Relaxed surfaces of CsInO2 (I-42d)

Miller indices refer to the conventional cell with roughly a = 6.3 Å, c = 8.2 Å. A slab's termination, or an adsorbate's site, needn't be the most stable one. Unless it was free, the lattice is the bulk crystal's, which may come from another functional.

A (101) slab (12 Cs, 12 In and 24 O atoms), relaxed in r2SCAN+rVV10 with the first 22 atoms held:
48
Lattice="6.3307 0 0 0 10.3515 0 0 0 31.4063" pbc="T T F"
Cs 0 2.608 12.573
Cs 3.165 7.784 12.573
O 3.986 0.83 13.199
O 0.821 6.006 13.199
Cs 3.165 4.228 13.825
Cs 0 9.404 13.825
In 3.165 0.672 15.077
O 1.583 1.984 15.054
In 0 5.848 15.077
O 4.748 7.16 15.054
O 5.51 4.07 15.703
O 2.345 9.246 15.703
In 0 2.292 16.329
In 3.165 7.468 16.329
O 4.748 0.981 16.352
O 1.583 6.156 16.352
Cs 3.165 3.912 17.581
Cs 0 9.088 17.581
O 0.821 2.134 18.208
O 3.986 7.31 18.208
Cs 3.165 0.357 18.834
Cs 0 5.532 18.834
O 4.144 4.859 8.363
Cs 0.143 3.449 8.5
Cs 3.419 7.554 8.535
In 3.26 4.496 10.105
O 1.64 5.834 10.106
O 5.153 0.941 10.18
In 0.089 9.769 10.376
O 2.046 9.851 10.726
O 5.572 8.023 10.821
O 2.381 2.785 10.879
In 3.345 1.045 11.229
In 0.027 6.12 11.295
O 4.706 4.957 11.546
O 1.541 8.359 19.86
In 3.192 7.196 20.111
In 0.18 1.92 20.178
O 5.546 0.18 20.527
O 2.407 5.293 20.586
O 5.212 3.465 20.68
In 3.255 3.547 21.03
O 1.988 2.024 21.226
O 4.806 7.482 21.3
In 0.095 8.82 21.301
Cs 0.253 5.762 22.871
Cs 3.309 9.867 22.907
O 0.979 8.457 23.043

A (101) slab (6 Cs, 6 In and 12 O atoms), relaxed in r2SCAN+rVV10 with the first 8 atoms held:
24
Lattice="6.0669 0 0 2.764 5.4007 0 0 0 30.1772" pbc="T T F"
Cs 3.303 2.02 13.199
O 6.043 0.947 13.825
Cs 6.336 3.875 14.451
In 0.539 0.33 15.703
O 3.01 3.696 15.68
O 2.484 0.557 16.329
O 5.517 1.519 16.978
In 3.572 2.185 16.955
Cs 2.791 5.251 8.319
O 5.521 4.424 8.788
Cs 3.085 1.775 9.537
O 5.859 1.652 10.622
In 6.056 3.735 10.608
O 8.034 3.956 11.236
In 0.293 0.151 11.955
O 4.995 4.859 12.011
Cs 6.663 4.029 18.08
O 3.212 2.887 18.861
Cs 0.991 0.457 19.531
O 3.715 0.37 20.741
In 3.972 2.395 20.721
O 5.977 2.669 20.922
In 7.175 4.111 21.584
O 3.004 3.717 21.948

A (110) slab (6 Cs, 6 In and 12 O atoms), relaxed in r2SCAN+rVV10:
24
Lattice="6.0669 0 0 -0.5389 6.0429 0 0 0 28.649" pbc="T T F"
Cs 5.758 3.012 8.328
O 4.574 6.001 8.271
In 3.369 0.222 9.069
O 2.181 1.811 9.392
O 2.228 4.923 10.477
In 2.715 3.01 10.992
Cs -0.402 5.976 11.023
O 4.668 2.519 11.421
O 1.634 2.638 12.696
In 5.724 2.905 13.167
Cs 2.509 6.039 13.254
O 5.103 4.74 13.837
O 5.373 1.719 14.812
Cs 2.778 3.017 15.395
In 5.454 5.927 15.482
O 1.365 5.66 15.953
O 4.398 5.54 17.228
Cs -0.133 2.955 17.626
In 2.446 6.031 17.657
O 2.498 1.901 18.172
O 1.911 4.832 19.257
In 3.1 3.243 19.58
Cs 5.489 6.034 20.321
O 4.843 2.979 20.378

A (100) slab (8 Cs, 8 In and 16 O atoms), relaxed in r2SCAN+rVV10 with the first 12 atoms held:
32
Lattice="6.3307 0 0 0 8.19 0 0 0 29.0413" pbc="T T F"
In 3.165 0 12.938
In 0 2.047 12.938
Cs 3.165 4.095 12.938
Cs 0 6.142 12.938
O 4.748 1.024 13.759
O 0.821 3.071 14.521
O 2.345 7.166 14.521
O 4.748 5.119 15.283
Cs 0 0 16.103
Cs 3.165 2.047 16.103
In 0 4.095 16.103
In 3.165 6.142 16.103
Cs 5.922 7.723 8.03
O 2.307 7.741 8.536
O 4.553 5.22 8.897
Cs 2.866 2.068 9.69
In 2.931 6.312 9.754
In 5.946 4.437 10.05
O 1.54 4.841 10.339
O 5.394 3.016 11.351
O 3.845 6.808 11.551
O 1.628 1.097 12.139
O 1.537 5.192 16.903
O 5.651 2.713 17.491
O 4.102 7.111 17.69
O 1.625 0.746 18.702
In 3.55 0.342 18.991
In 0.234 2.217 19.287
Cs 0.299 6.163 19.351
O 4.943 1.125 20.145
O 0.858 3.646 20.505
Cs 3.574 3.628 21.011

A (112) slab (8 Cs, 8 In and 16 O atoms), relaxed in r2SCAN+rVV10 with the first 12 atoms held:
32
Lattice="6.0669 0 0 0 8.9529 0 0 0 28.4659" pbc="T T F"
Cs 1.078 0 12.331
In 4.111 2.238 12.331
In 1.078 4.476 12.331
Cs 4.111 6.715 12.331
O 4.674 1.699 14.233
O 1.641 5.015 14.233
O 5.469 7.254 14.96
O 2.436 8.414 14.96
In 4.381 0 15.352
Cs 1.347 2.238 15.352
Cs 4.381 4.476 15.352
In 1.347 6.715 15.352
Cs 1.008 1.888 7.642
O 4.295 1.759 8.189
O 4.856 7.183 9.143
O 1.93 8.614 9.068
In 3.954 0.154 9.31
Cs 3.826 4.311 9.369
In 0.732 7.112 9.523
O 1.545 5.899 10.891
O 4.381 0.471 11.319
O 2.15 2.751 12.021
O 5.166 3.993 12.023
O 2.091 5.898 17.051
O 4.873 0.522 17.329
In 4.41 2.332 18.038
O 2.456 2.714 18.197
O 5.58 3.921 18.168
In 1.495 4.564 18.517
Cs 1.643 8.392 18.535
O 1.557 5.78 20.091
Cs 4.57 5.828 20.261
